Relaxed structures from a DFT study of interstitial H in amorphous In-Ga oxide (In:Ga = 1:5)

They can include metastable forms and reference structures, such as a clean host or a free molecule. Learned potentials proposed many of the starting structures, and made any amorphous part.

A periodic cell (Ga60HIn12O108, charge -1), relaxed in r2SCAN:
181
Lattice="12.9808 0 0 0 12.9808 0 0 0 12.9808" pbc="T T T"
O 12.861 11.908 -0.001
O 6.294 9.805 0.077
Ga 0.657 7.472 0.477
O 2.481 7.5 0.621
O 10.453 8.071 0.607
O 8.451 0.575 0.686
O 4.522 2.031 0.785
O 2.103 3.628 0.888
Ga 5.547 6.192 0.863
O 0.308 1.737 0.954
O 7.431 3.616 1.02
O 12.269 4.321 1.036
O 9.114 10.736 1.006
H 7.874 6.561 1.162
Ga 12.67 0.072 1.415
O 5.036 7.859 1.486
Ga 7.65 1.915 1.642
Ga 3.844 3.561 1.561
Ga 5.053 0.307 1.725
In 10.791 2.736 1.697
O 9.543 4.757 1.689
O 1.435 10.291 1.723
O 10.923 0.545 1.818
In 10.972 6.264 1.838
Ga 10.109 9.39 1.84
Ga 5.724 9.711 1.844
Ga 9.471 12.383 1.817
O 7.263 6.294 1.862
O 4.689 5.134 2.14
O 12.903 7.104 2.054
Ga 0.626 3.431 2.23
Ga 3.32 8.115 2.179
O 5.929 11.653 2.219
O 3.939 9.874 2.422
O 3.414 12.91 2.586
O 6.343 1.26 2.746
Ga 8.003 4.458 2.784
O 11.027 10.663 2.783
Ga 2.7 11.191 2.804
O 8.917 2.551 2.987
O 0.408 12.51 2.985
O 9.772 7.986 3.079
O 6.98 9.518 3.263
O 11.957 2.881 3.368
O 3.675 3.087 3.368
O 1.174 4.852 3.409
O 8.647 12.123 3.49
O 1.363 2.17 3.627
In 12.928 10.41 3.569
O 2.511 7.512 3.708
In 7.724 7.558 3.661
Ga 6.967 11.403 3.697
Ga 2.994 1.311 3.835
Ga 0.755 6.823 3.756
O 6.482 3.895 3.855
Ga 5.116 5.158 3.955
O 8.536 5.637 4.13
In 12.641 1.001 4.341
O 12.611 8.404 4.296
O 1.897 10.478 4.304
Ga 6.26 2.166 4.449
In 11.369 4.811 4.37
O 5.84 6.804 4.406
Ga 2.384 3.968 4.514
Ga 9.366 2.043 4.741
Ga 10.85 8.085 4.694
O 10.603 0.748 4.893
O 4.684 1.372 4.948
In 10.104 11.641 4.95
O 3.717 5.195 5.164
O 2.668 12.96 5.18
O 12.185 11.591 5.255
O 6.263 12.047 5.326
O 7.733 1.589 5.442
O 9.938 9.532 5.354
O 9.797 3.677 5.57
O 1.024 6.256 5.603
O 10.751 6.559 5.675
Ga 4.48 12.575 5.684
In 2.941 7.112 5.898
O 7.965 7.707 5.884
O 2.442 2.874 6.069
Ga 2.217 10.432 6.085
O 12.282 3.998 6.248
In 8.889 5.701 6.222
Ga 6.189 7.161 6.205
O 3.999 10.808 6.231
O 0.305 1.129 6.32
O 5.94 3.004 6.59
Ga 8.557 9.373 6.585
Ga 4.146 2.541 6.74
O 4.689 8.03 6.73
O 1.677 8.769 6.668
O 8.867 11.37 6.738
Ga 1.985 0.462 6.866
O 6.77 9.798 6.93
Ga 0.061 5.544 6.964
Ga 12.591 11.67 7.019
O 6.843 5.684 7.113
Ga 7.043 11.713 7.068
O 4.051 0.666 7.322
Ga 7.527 2.005 7.304
Ga 0.569 2.708 7.328
Ga 10.634 3.452 7.295
O 1.43 11.674 7.26
Ga 4.944 9.769 7.503
O 9.428 1.984 7.621
Ga 0.177 8.488 7.742
O 12.071 9.949 7.656
O 10.019 5.085 7.993
O 12.293 6.838 8.011
O 7.026 0.383 8.06
O 1.043 4.375 8.087
Ga 5.952 4.381 8.07
O 2.776 6.536 8.08
O 11.416 12.522 8.117
O 4.134 3.812 8.2
O 9.241 9.081 8.323
O 1.775 1.585 8.412
O 11.935 2.54 8.369
O 5.57 11.362 8.373
Ga 2.676 4.814 8.728
In 10.377 10.783 8.72
Ga 10.27 0.826 8.787
O 7.202 3.179 8.788
O 3.564 9.495 8.844
Ga 4.625 12.831 8.889
Ga 10.942 6.142 9.309
Ga 2.774 7.892 9.282
O 0.998 8.515 9.442
O 9.16 12.386 9.492
O 2.981 12.352 9.632
O 5.818 5.277 9.818
Ga 8.362 8.434 9.752
Ga 7.353 0.006 9.929
O 6.633 7.959 9.942
Ga 1.783 0.729 10.047
Ga 11.954 2.879 10.189
O 9.04 6.713 10.203
Ga 3.026 10.62 10.247
O 5.455 0.521 10.344
O 11.6 4.738 10.338
O 10.535 1.731 10.389
O 11.466 7.643 10.481
O 11.646 10.588 10.509
O 0.072 0.566 10.571
Ga 7.148 3.026 10.608
O 2.839 4.831 10.567
Ga 7.245 6.133 10.685
Ga 12.738 9.046 10.709
O 7.909 1.426 11.036
Ga 4.602 4.56 11.018
O 3.475 7.54 10.964
O 7.253 11.547 11.117
O 1.506 10.534 11.22
O 5.408 2.956 11.284
O 9.137 9.074 11.293
O 4.483 10.319 11.293
Ga 12.087 12.223 11.311
O 7.983 4.487 11.364
O 2.677 1.537 11.527
O 0.219 3.25 11.501
In 5.373 8.426 11.609
Ga 10.186 7.515 11.827
Ga 4.572 1.384 11.928
In 9.051 10.984 11.947
Ga 9.517 1.227 11.956
O 10.389 12.568 12.037
Ga 2.659 6.212 12.05
Ga 5.756 11.329 12.149
Ga 12.307 4.858 12.153
O 0.755 6.128 12.167
O 6.513 6.758 12.308
O 10.497 5.744 12.521
Ga 1.419 2.416 12.616
O 12.968 8.929 12.567
O 4.23 5.334 12.663
O 10.019 2.8 12.766
Ga 9.015 4.368 12.891
O 4.988 12.777 12.894
Ga 1.008 10.451 12.972

A periodic cell (Ga60HIn12O108, charge -1), relaxed in HSE06:
181
Lattice="12.9808 0 0 0 12.9808 0 0 0 12.9808" pbc="T T T"
O 6.25 9.799 0.08
Ga 0.662 7.47 0.47
O 2.482 7.522 0.611
O 10.441 8.036 0.612
O 8.465 0.558 0.7
O 4.523 2.021 0.785
O 2.107 3.609 0.896
Ga 5.534 6.201 0.868
O 0.32 1.722 0.961
O 7.454 3.596 1.031
O 12.276 4.299 1.041
O 9.106 10.719 1.012
H 7.862 6.561 1.162
Ga 12.667 0.067 1.419
O 5.03 7.848 1.533
Ga 3.843 3.541 1.567
Ga 5.051 0.299 1.728
Ga 7.673 1.9 1.653
In 10.798 2.732 1.703
O 9.546 4.76 1.684
O 1.419 10.327 1.72
O 10.92 0.542 1.802
Ga 10.113 9.372 1.83
Ga 9.489 12.357 1.83
In 10.983 6.245 1.852
O 7.258 6.288 1.858
Ga 5.708 9.704 1.853
O 12.909 7.081 2.037
O 4.7 5.109 2.127
Ga 0.63 3.431 2.238
Ga 3.309 8.119 2.179
O 5.919 11.644 2.231
O 3.92 9.876 2.409
O 3.415 12.91 2.597
O 6.352 1.251 2.738
O 11.043 10.658 2.728
Ga 8.006 4.454 2.78
Ga 2.691 11.195 2.801
O 8.929 2.554 2.996
O 0.373 12.527 3.007
O 9.753 7.996 3.08
O 6.962 9.506 3.266
O 11.955 2.879 3.37
O 3.679 3.076 3.369
O 1.181 4.848 3.416
O 8.654 12.088 3.495
O 1.367 2.173 3.627
In 12.909 10.426 3.573
Ga 0.745 6.827 3.748
O 2.495 7.524 3.703
In 7.718 7.551 3.659
Ga 6.966 11.387 3.698
Ga 2.994 1.313 3.845
O 6.482 3.884 3.85
Ga 5.122 5.151 3.943
O 8.521 5.635 4.131
In 12.633 1.028 4.339
O 12.587 8.41 4.261
O 1.875 10.502 4.299
Ga 6.272 2.154 4.438
In 11.361 4.823 4.378
O 5.851 6.787 4.407
Ga 2.396 3.966 4.508
Ga 10.834 8.097 4.687
Ga 9.372 2.057 4.751
O 10.599 0.753 4.886
O 4.701 1.371 4.952
In 10.082 11.658 4.985
O 3.713 5.212 5.138
O 2.681 12.972 5.188
O 12.15 11.569 5.266
O 6.259 12.036 5.327
O 7.74 1.599 5.445
O 9.925 9.541 5.355
O 9.8 3.689 5.581
O 1.019 6.282 5.594
O 10.731 6.579 5.677
Ga 4.484 12.583 5.695
In 2.936 7.12 5.881
O 7.956 7.713 5.883
O 2.472 2.87 6.055
Ga 2.21 10.445 6.074
In 8.889 5.717 6.215
Ga 6.187 7.155 6.199
O 3.99 10.813 6.219
O 0.307 1.16 6.304
O 12.272 4.018 6.255
O 5.955 3 6.608
Ga 8.551 9.376 6.592
Ga 4.163 2.541 6.739
O 4.685 8.031 6.705
O 1.673 8.782 6.659
O 8.849 11.37 6.734
Ga 1.974 0.476 6.854
O 6.765 9.796 6.944
Ga 0.08 5.547 6.952
Ga 12.574 11.648 7.021
O 6.851 5.686 7.111
Ga 7.034 11.711 7.07
O 1.411 11.689 7.234
O 4.056 0.675 7.327
Ga 7.529 2.002 7.312
Ga 0.558 2.712 7.338
Ga 10.629 3.472 7.307
Ga 4.934 9.773 7.483
O 9.43 1.996 7.632
Ga 0.186 8.489 7.74
O 12.068 9.939 7.671
O 10.022 5.109 7.997
O 12.316 6.834 8.004
O 7.033 0.38 8.069
O 1.071 4.377 8.056
Ga 5.972 4.381 8.075
O 2.777 6.548 8.067
O 11.394 12.514 8.102
O 4.15 3.832 8.184
O 9.229 9.104 8.336
O 5.554 11.373 8.348
O 1.764 1.581 8.406
O 11.935 2.565 8.374
Ga 2.695 4.827 8.71
In 10.384 10.778 8.746
Ga 10.256 0.818 8.787
O 7.206 3.176 8.803
O 3.562 9.499 8.833
Ga 4.623 12.836 8.889
Ga 10.984 6.137 9.302
Ga 2.776 7.899 9.27
O 1 8.512 9.439
O 9.155 12.381 9.485
O 2.98 12.355 9.629
O 5.836 5.272 9.831
Ga 8.38 8.433 9.772
Ga 7.354 0.011 9.938
Ga 1.781 0.729 10.043
O 6.652 7.962 9.959
Ga 11.946 2.877 10.196
Ga 3.031 10.624 10.24
O 5.453 0.518 10.347
O 11.622 4.736 10.335
O 9.038 6.719 10.252
O 10.542 1.715 10.391
O 2.854 4.852 10.546
O 11.471 7.636 10.476
O 11.679 10.589 10.493
O 0.076 0.546 10.561
Ga 7.144 3.031 10.621
Ga 7.246 6.138 10.712
Ga 12.745 9.042 10.707
O 7.916 1.431 11.038
Ga 4.605 4.564 11.019
O 3.478 7.553 10.95
O 7.252 11.562 11.138
O 1.531 10.516 11.233
O 5.398 2.955 11.284
O 9.177 9.095 11.287
O 4.506 10.323 11.253
Ga 12.084 12.219 11.312
O 7.972 4.488 11.393
O 2.67 1.535 11.527
O 0.209 3.236 11.512
In 5.373 8.434 11.584
Ga 10.196 7.493 11.826
Ga 4.564 1.381 11.932
Ga 9.518 1.213 11.963
Ga 2.665 6.228 12.036
In 9.026 10.98 11.973
O 10.376 12.546 12.018
Ga 5.744 11.329 12.149
Ga 12.317 4.851 12.163
O 0.768 6.12 12.174
O 6.488 6.775 12.314
O 10.526 5.721 12.52
Ga 1.413 2.407 12.625
O 12.971 8.925 12.562
O 4.223 5.352 12.652
O 10.021 2.78 12.78
Ga 9.029 4.352 12.898
O 4.979 12.772 12.897
Ga 1 10.454 12.969
O 12.862 11.914 12.975
